Relaxed point defects in ScAuO2 (P63/mmc)

Each is one defect in a periodic cell, named by the atoms that it adds and removes. Nearby atoms may have rearranged, and its site needn't be the most stable one. Unless it was free, the lattice is the bulk crystal's, which may come from another functional.

Au in place of one O atom (Au19O35Sc18, charge -1), loosely relaxed in r2SCAN:
72
Lattice="9.7095 0 0 4.8547 8.4087 0 0 0 12.1676" pbc="T T T"
Sc 4.851 2.924 0.156
Sc 9.7 5.678 0.154
Sc 9.698 0.102 0.417
O 3.19 1.977 0.945
O 7.941 4.823 0.92
O 11.461 4.818 0.924
O 6.508 1.979 0.951
O 4.848 4.842 0.962
O 6.602 7.492 0.994
O 12.803 7.476 0.984
O 9.704 7.603 0.987
Au 9.717 2.719 1.718
Au 3.152 1.849 2.999
Au 6.558 1.857 3
Au 4.862 4.715 3.002
Au 8.01 4.667 2.973
Au 11.405 4.655 2.978
Au 9.71 7.526 3.033
Au 12.684 7.212 3.065
Au 6.726 7.305 3.071
Au 9.637 0.712 3.217
O 4.861 4.628 5.049
O 8.071 4.555 5.028
O 11.367 4.555 5.032
O 3.2 1.75 5.055
O 6.525 1.755 5.053
O 6.549 7.346 5.147
O 9.717 7.44 5.079
O 12.88 7.323 5.151
O 9.713 1.817 5.277
Sc 4.863 2.709 5.911
Sc 9.719 5.518 5.919
Sc 4.863 8.324 6.029
Sc 1.603 2.697 6.119
Sc 8.12 2.7 6.125
Sc 3.239 5.509 6.14
Sc 6.49 5.511 6.116
Sc 11.337 8.318 6.148
Sc 8.102 8.321 6.157
O 3.285 3.62 7.045
O 6.439 3.629 7.044
O 1.641 0.82 7.15
O 8.078 0.82 7.147
O 4.866 0.908 7.076
O 9.717 3.749 7.055
O 8.153 6.414 7.068
O 11.281 6.414 7.073
O 4.87 6.455 7.114
Au 4.863 0.976 9.119
Au 3.305 3.74 9.064
Au 6.404 3.737 9.064
Au 9.714 3.812 9.072
Au 8.147 6.54 9.095
Au 11.279 6.533 9.1
Au 1.57 0.916 9.194
Au 8.136 0.923 9.192
Au 4.867 6.626 9.151
O 3.352 3.849 11.088
O 6.341 3.855 11.088
O 9.708 3.91 11.092
O 8.156 6.636 11.12
O 11.246 6.628 11.122
O 1.497 1.002 11.249
O 8.192 1.007 11.249
O 4.854 1.075 11.156
O 4.848 6.799 11.191
Sc 8.018 2.957 11.865
Sc 11.393 2.954 11.869
Sc 6.453 5.759 12.013
Sc 12.953 5.755 12.004
Sc 3.227 0.103 12.1
Sc 6.47 0.099 12.102

Au in place of one O atom (Au19O35Sc18, charge -3), loosely relaxed in r2SCAN:
72
Lattice="9.7095 0 0 4.8547 8.4087 0 0 0 12.1676" pbc="T T T"
Sc 11.333 2.903 0.044
Sc 4.799 2.869 0.102
Sc 9.595 5.619 0.265
Sc 14.533 8.381 0.259
O 7.833 4.697 0.601
O 6.521 7.403 0.676
O 4.794 4.781 0.89
O 3.213 1.892 0.997
O 6.432 1.943 0.959
O 11.437 4.753 0.985
O 12.796 7.444 1.011
O 9.636 7.617 0.999
Au 9.405 2.362 2.044
Au 4.769 4.685 2.946
Au 0.799 0.203 2.992
Au 6.514 1.948 3.01
Au 11.63 4.645 3.046
Au 8.991 4.87 2.978
Au 6.899 6.367 3.023
Au 3.209 1.854 3.058
Au 12.786 7.49 3.082
Au 9.674 7.646 3.07
O 4.781 4.708 5.008
O 3.21 1.865 5.112
O 6.523 1.894 5.06
O 11.416 4.681 5.105
O 12.914 7.506 5.143
O 9.694 7.584 5.134
O 9.69 1.935 5.242
O 8.109 4.61 5.245
O 6.495 7.648 5.338
Sc 6.5 5.68 5.871
Sc 4.858 2.846 5.961
Sc 9.699 5.623 5.96
Sc 6.474 0.044 6.106
Sc 9.722 0.087 6.113
Sc 11.299 2.823 6.089
Sc 8.127 2.853 6.187
Sc 12.952 5.643 6.169
Sc 3.216 0.041 6.254
O 6.381 3.806 7.007
O 4.9 1.048 7.102
O 3.278 3.75 7.085
O 4.863 6.534 7.076
O 8.143 6.529 7.062
O 11.296 6.568 7.101
O 8.038 0.942 7.192
O 1.627 1.047 7.238
O 9.78 3.841 7.156
Au 6.339 3.758 9
Au 4.868 1.025 9.126
Au 3.22 3.759 9.107
Au 4.792 6.623 9.081
Au 8.157 6.587 9.066
Au 11.257 6.582 9.14
Au 8.086 0.955 9.221
Au 9.75 3.816 9.18
Au 1.532 1.041 9.258
O 6.239 3.691 11
O 4.83 1.024 11.147
O 3.183 3.743 11.142
O 8.21 6.622 11.065
O 4.692 6.701 11.094
O 9.745 3.775 11.22
O 11.188 6.582 11.175
O 8.131 0.934 11.262
O 1.439 1.073 11.294
Sc 6.436 5.697 11.816
Sc 7.941 2.929 11.891
Sc 12.876 5.675 12.013
Sc 3.168 0.045 12.06
Sc 6.41 0.045 12.154

Au in place of one O atom (Au19O35Sc18, charge -2, atomic moments summing to 0.8 μB), loosely relaxed in r2SCAN:
72
Lattice="9.7095 0 0 4.8547 8.4087 0 0 0 12.1676" pbc="T T T"
Sc 4.801 2.85 0.086
Sc 11.341 2.889 0.066
Sc 9.599 5.612 0.245
Sc 14.529 8.363 0.201
O 7.853 4.66 0.62
O 6.501 7.406 0.721
O 6.442 1.935 0.948
O 4.783 4.756 0.907
O 3.224 1.878 1.007
O 11.425 4.744 1.014
O 12.824 7.444 1.019
O 9.641 7.606 1.001
Au 9.363 2.387 2.1
Au 0.866 0.282 3.038
Au 6.512 1.949 3.001
Au 4.718 4.668 2.958
Au 8.98 4.905 2.987
Au 6.871 6.314 2.969
Au 3.258 1.876 3.06
Au 11.582 4.656 3.063
Au 12.843 7.489 3.08
Au 9.677 7.651 3.065
O 4.77 4.714 5.009
O 3.215 1.889 5.103
O 6.516 1.909 5.05
O 11.403 4.698 5.106
O 12.932 7.517 5.129
O 9.699 7.576 5.122
O 9.695 1.943 5.231
O 8.126 4.634 5.234
O 6.476 7.663 5.245
Sc 6.498 5.687 5.855
Sc 4.86 2.855 5.987
Sc 9.696 5.637 6.015
Sc 6.474 0.056 6.093
Sc 9.721 0.1 6.126
Sc 11.297 2.831 6.1
Sc 3.215 0.051 6.206
Sc 8.127 2.864 6.169
Sc 12.955 5.655 6.177
O 6.391 3.824 7
O 4.889 1.04 7.09
O 3.27 3.764 7.092
O 4.884 6.55 7.065
O 8.103 6.56 7.057
O 11.306 6.588 7.107
O 1.637 1.032 7.223
O 8.034 0.957 7.176
O 9.775 3.84 7.167
Au 6.344 3.767 8.995
Au 4.863 1.013 9.118
Au 3.212 3.756 9.116
Au 4.804 6.615 9.076
Au 8.134 6.588 9.07
Au 11.262 6.581 9.148
Au 1.541 1.033 9.25
Au 8.082 0.954 9.204
Au 9.753 3.804 9.192
O 6.24 3.698 10.998
O 4.828 1.006 11.144
O 8.187 6.606 11.078
O 4.703 6.674 11.097
O 8.132 0.92 11.246
O 3.17 3.732 11.155
O 9.753 3.75 11.236
O 11.194 6.565 11.185
O 1.447 1.066 11.296
Sc 7.931 2.915 11.861
Sc 6.437 5.676 11.864
Sc 12.878 5.658 12.028
Sc 3.172 0.032 12.067
Sc 6.413 0.034 12.151

Au in place of one O atom (Au19O35Sc18, charge -4, atomic moments summing to 0.7 μB), loosely relaxed in r2SCAN:
72
Lattice="9.7095 0 0 4.8547 8.4087 0 0 0 12.1676" pbc="T T T"
Sc 6.412 0.047 0.001
Sc 11.329 2.904 0.045
Sc 4.806 2.878 0.097
Sc 9.676 0 0.29
Sc 9.595 5.605 0.282
O 7.822 4.701 0.581
O 6.519 7.41 0.699
O 4.795 4.787 0.866
O 3.22 1.896 0.998
O 6.436 1.946 0.957
O 11.451 4.768 0.959
O 12.796 7.441 1.01
O 9.637 7.61 1.001
Au 9.437 2.357 1.952
Au 4.763 4.665 2.94
Au 6.52 1.949 3.007
Au 11.624 4.65 3.043
Au 8.96 4.817 2.971
Au 6.895 6.343 3.041
Au 0.771 0.232 3.056
Au 3.203 1.858 3.064
Au 12.787 7.476 3.084
Au 9.652 7.62 3.072
O 4.772 4.695 5.027
O 3.214 1.862 5.124
O 6.525 1.895 5.061
O 11.423 4.684 5.125
O 9.692 7.586 5.139
O 8.104 4.595 5.249
O 12.916 7.5 5.15
O 9.691 1.937 5.275
O 6.502 7.661 5.365
Sc 6.498 5.679 5.845
Sc 9.7 5.617 5.936
Sc 4.861 2.846 5.965
Sc 6.473 0.042 6.098
Sc 9.72 0.086 6.117
Sc 11.303 2.828 6.095
Sc 8.125 2.852 6.195
Sc 12.952 5.64 6.17
Sc 3.221 0.041 6.27
O 6.382 3.808 7.008
O 4.91 1.047 7.109
O 3.28 3.745 7.093
O 9.777 3.85 7.148
O 4.868 6.532 7.073
O 8.147 6.519 7.06
O 11.292 6.571 7.098
O 8.032 0.937 7.19
O 1.633 1.054 7.248
Au 6.339 3.763 8.998
Au 4.868 1.021 9.132
Au 3.221 3.758 9.108
Au 4.8 6.627 9.079
Au 8.153 6.586 9.064
Au 11.255 6.584 9.136
Au 8.073 0.943 9.216
Au 9.746 3.829 9.168
Au 1.54 1.035 9.262
O 6.229 3.701 10.991
O 3.189 3.742 11.133
O 8.205 6.634 11.063
O 4.699 6.723 11.088
O 8.116 0.926 11.248
O 4.831 1.021 11.152
O 9.754 3.794 11.197
O 11.188 6.596 11.167
O 1.451 1.069 11.291
Sc 6.427 5.707 11.82
Sc 7.97 2.927 11.865
Sc 12.879 5.681 11.995
Sc 3.167 0.045 12.078

Au in place of one Sc atom (Au19O36Sc17, charge -2), relaxed in r2SCAN:
72
Lattice="9.7095 0 0 4.8547 8.4087 0 0 0 12.1676" pbc="T T T"
Sc 3.215 0.001 0.005
Sc 1.607 2.785 0.011
Sc 8.107 2.782 0.003
Sc 6.461 5.629 0.001
Sc 9.71 5.606 0.009
O 3.247 1.873 1.037
O 6.465 1.872 1.034
O 4.854 4.663 1.033
O 8.096 4.679 0.984
O 11.328 4.683 0.984
O 9.715 7.47 0.986
O 9.709 2.203 1.13
O 6.733 7.325 1.116
O 12.716 7.341 1.099
Au 8.085 4.673 3.018
Au 11.335 4.677 3.02
Au 9.713 7.476 3.022
Au 3.25 1.874 3.063
Au 6.463 1.876 3.06
Au 9.712 1.972 3.1
Au 4.857 4.657 3.059
Au 6.557 7.434 3.094
Au 12.868 7.43 3.082
O 3.252 1.876 5.106
O 6.46 1.879 5.104
O 9.711 1.865 5.123
O 4.856 4.656 5.105
O 8.083 4.666 5.075
O 11.336 4.668 5.075
O 6.474 7.479 5.119
O 9.708 7.484 5.076
O 12.946 7.474 5.11
Sc 9.709 5.606 6.045
Sc 0.001 0.001 6.08
Sc 3.239 0.002 6.089
Sc 6.472 0 6.077
Sc 1.62 2.805 6.082
Sc 4.857 2.805 6.123
Sc 8.092 2.805 6.085
Sc 6.475 5.606 6.081
Sc 12.945 5.606 6.082
O 8.093 0.931 7.045
O 4.854 6.548 7.04
O 1.618 0.936 7.052
O 4.858 0.926 7.09
O 3.228 3.743 7.09
O 6.483 3.745 7.091
O 9.711 3.755 7.062
O 8.106 6.532 7.063
O 11.315 6.535 7.06
Au 4.854 0.933 9.144
Au 1.705 0.984 9.079
Au 8.005 0.98 9.07
Au 3.231 3.733 9.146
Au 6.484 3.738 9.149
Au 9.711 3.752 9.108
Au 4.854 6.432 9.062
Au 8.104 6.534 9.108
Au 11.32 6.536 9.104
O 7.821 1.094 11.045
O 4.86 6.19 11.031
O 1.87 1.081 11.059
O 9.714 3.746 11.134
O 8.1 6.541 11.134
O 11.324 6.54 11.131
O 4.853 0.939 11.18
O 3.237 3.73 11.181
O 6.475 3.733 11.183
Au 0.004 0.002 12.114
Sc 4.858 2.806 12.15
Sc 6.497 0.002 12.165
Sc 3.252 5.628 12.16

Au in place of one Sc atom (Au19O36Sc17, charge -1, atomic moments summing to 1 μB), relaxed in r2SCAN:
72
Lattice="9.7095 0 0 4.8547 8.4087 0 0 0 12.1676" pbc="T T T"
Au 0.002 0.001 0
Sc 9.712 5.608 -0.001
Sc 8.083 8.407 0.005
Sc 8.112 2.812 0.07
Sc 11.307 2.813 0.072
O 3.245 1.853 1.029
O 6.464 1.852 1.028
O 4.854 4.664 1.001
O 8.073 4.729 0.985
O 11.352 4.729 0.987
O 6.544 7.401 1.025
O 12.894 7.417 1.012
O 9.713 7.481 0.992
O 9.709 2.301 1.196
Au 4.856 4.651 3.029
Au 8.075 4.701 3.023
Au 11.35 4.707 3.026
Au 6.48 7.465 3.043
Au 9.712 7.484 3.03
Au 12.945 7.471 3.033
Au 3.241 1.863 3.066
Au 6.468 1.865 3.064
Au 9.716 2.017 3.154
O 3.235 1.875 5.108
O 6.475 1.879 5.106
O 4.856 4.646 5.071
O 8.094 4.656 5.074
O 11.326 4.656 5.075
O 6.48 7.49 5.079
O 9.708 7.482 5.076
O 12.942 7.489 5.071
O 9.713 1.869 5.165
Sc 6.477 5.605 6.041
Sc 12.943 5.605 6.038
Sc 0.001 0.001 6.082
Sc 3.238 0.001 6.088
Sc 6.474 0.001 6.076
Sc 1.623 2.805 6.125
Sc 4.857 2.805 6.106
Sc 8.09 2.806 6.123
Sc 9.71 5.605 6.057
O 4.854 6.54 6.999
O 1.625 0.922 7.093
O 4.858 0.928 7.087
O 8.086 0.92 7.085
O 3.241 3.754 7.088
O 6.473 3.754 7.09
O 9.711 3.764 7.092
O 8.092 6.532 7.058
O 11.332 6.535 7.055
Au 4.851 6.394 9.01
Au 1.622 0.939 9.13
Au 4.857 0.928 9.133
Au 8.086 0.949 9.121
Au 3.221 3.705 9.137
Au 6.494 3.712 9.14
Au 9.715 3.759 9.134
Au 8.101 6.546 9.1
Au 11.328 6.55 9.098
O 4.858 6.11 10.969
O 8.023 1.009 11.14
O 8.103 6.559 11.137
O 11.322 6.558 11.135
O 4.853 0.929 11.172
O 1.673 0.994 11.152
O 3.215 3.682 11.176
O 6.495 3.682 11.178
O 9.712 3.746 11.163
Sc 3.26 5.598 12.093
Sc 6.455 5.598 12.095
Sc 6.484 0.004 12.16
Sc 4.855 2.803 12.163
